Relaxed structures from a DFT study of ring-C6 adsorbed on Al/Ir-terminated IrAl(110)

They can include metastable forms and reference structures, such as a clean host or a free molecule. Learned potentials proposed many of the starting structures, and made any amorphous part.

A slab (Al32C6Ir32), relaxed in rev-vdW-DF2 with the first 32 atoms held:
70
Lattice="10.4141 0 0 -3.4714 9.8185 0 0 0 22.5" pbc="T T F"
Ir 0.868 1.227 6
Al 3.471 1.227 6
Ir 6.075 1.227 6
Al 8.678 1.227 6
Al 0 3.682 6
Ir 2.603 3.682 6
Al 5.207 3.682 6
Ir 7.81 3.682 6
Ir -0.868 6.136 6
Al 1.736 6.136 6
Ir 4.339 6.136 6
Al 6.943 6.136 6
Al -1.736 8.591 6
Ir 0.868 8.591 6
Al 3.471 8.591 6
Ir 6.075 8.591 6
Al 0 0 8.126
Ir 2.603 0 8.126
Al 5.207 0 8.126
Ir 7.81 0 8.126
Ir -0.868 2.455 8.126
Al 1.736 2.455 8.126
Ir 4.339 2.455 8.126
Al 6.943 2.455 8.126
Al -1.736 4.909 8.126
Ir 0.868 4.909 8.126
Al 3.471 4.909 8.126
Ir 6.075 4.909 8.126
Ir -2.603 7.364 8.126
Al 0 7.364 8.126
Ir 2.603 7.364 8.126
Al 5.207 7.364 8.126
Ir 0.87 1.215 10.184
Ir 6.086 1.243 10.2
Ir 2.616 3.684 10.184
Ir 7.81 3.682 10.242
Ir -0.868 6.137 10.241
Ir 4.327 6.134 10.183
Ir 0.857 8.575 10.2
Ir 6.072 8.604 10.184
Al 3.483 1.219 10.256
Al 8.687 1.245 10.296
Al 0.036 3.657 10.284
Al 5.221 3.695 10.297
Al 1.722 6.123 10.296
Al 6.907 6.162 10.284
Al -1.744 8.574 10.296
Al 3.46 8.6 10.255
Al -1.735 4.909 12.24
Ir 7.775 0.033 12.273
Ir 4.383 2.432 12.273
Ir 2.561 7.386 12.272
Ir -0.832 9.785 12.273
Ir -0.675 2.381 12.361
Ir 1.002 4.752 12.361
Ir 5.941 5.066 12.361
Ir 7.618 7.438 12.361
Al 0 0 12.527
Al 5.207 0 12.53
Al 1.842 2.38 12.51
Al 3.472 4.909 12.527
Al 5.101 7.439 12.51
Al 6.881 2.367 12.895
Al 0.062 7.451 12.895
C -1.154 3.622 13.958
C -0.328 4.791 13.959
C 7.273 5.027 13.957
C 8.099 6.196 13.957
C 7.83 3.707 14.098
C -0.885 6.111 14.098

A slab (Al32C6Ir32), relaxed in rev-vdW-DF2 with the first 32 atoms held:
70
Lattice="10.4141 0 0 -3.4714 9.8185 0 0 0 22.5" pbc="T T F"
Ir 0.868 1.227 6
Al 3.471 1.227 6
Ir 6.075 1.227 6
Al 8.678 1.227 6
Al 0 3.682 6
Ir 2.603 3.682 6
Al 5.207 3.682 6
Ir 7.81 3.682 6
Ir -0.868 6.136 6
Al 1.736 6.136 6
Ir 4.339 6.136 6
Al 6.943 6.136 6
Al -1.736 8.591 6
Ir 0.868 8.591 6
Al 3.471 8.591 6
Ir 6.075 8.591 6
Al 0 0 8.126
Ir 2.603 0 8.126
Al 5.207 0 8.126
Ir 7.81 0 8.126
Ir -0.868 2.455 8.126
Al 1.736 2.455 8.126
Ir 4.339 2.455 8.126
Al 6.943 2.455 8.126
Al -1.736 4.909 8.126
Ir 0.868 4.909 8.126
Al 3.471 4.909 8.126
Ir 6.075 4.909 8.126
Ir -2.603 7.364 8.126
Al 0 7.364 8.126
Ir 2.603 7.364 8.126
Al 5.207 7.364 8.126
Ir 0.894 1.224 10.211
Ir 6.073 1.224 10.208
Ir 2.58 3.692 10.233
Ir 7.814 3.684 10.208
Ir -0.867 6.088 10.174
Ir 4.322 6.155 10.233
Ir 0.914 8.607 10.174
Ir 6.087 8.568 10.211
Al 3.478 1.221 10.314
Al 8.684 1.223 10.256
Al -0.019 3.652 10.275
Al 5.211 3.679 10.274
Al 1.763 6.117 10.262
Al 6.951 6.132 10.314
Al -1.752 8.602 10.272
Al 3.493 8.619 10.275
Al 0.032 7.341 12.038
Ir 7.815 0.018 12.277
Ir 4.375 2.439 12.305
Ir 9.53 2.445 12.277
Ir 6.102 4.88 12.305
Ir 2.516 0.001 12.352
Ir 0.942 4.894 12.375
Ir 2.643 7.299 12.374
Ir -2.633 7.446 12.352
Al 10.379 0.025 12.538
Al 1.737 2.432 12.526
Al 3.532 4.866 12.502
Al 5.229 7.37 12.527
Al 6.955 2.446 12.563
Al 5.306 0.128 12.906
Al 8.59 4.771 12.91
C -1.098 7.265 13.78
C -0.273 8.432 13.78
C -0.527 5.923 14.054
C 1.183 8.34 14.054
C 0.879 5.897 14.225
C 1.676 7.023 14.225
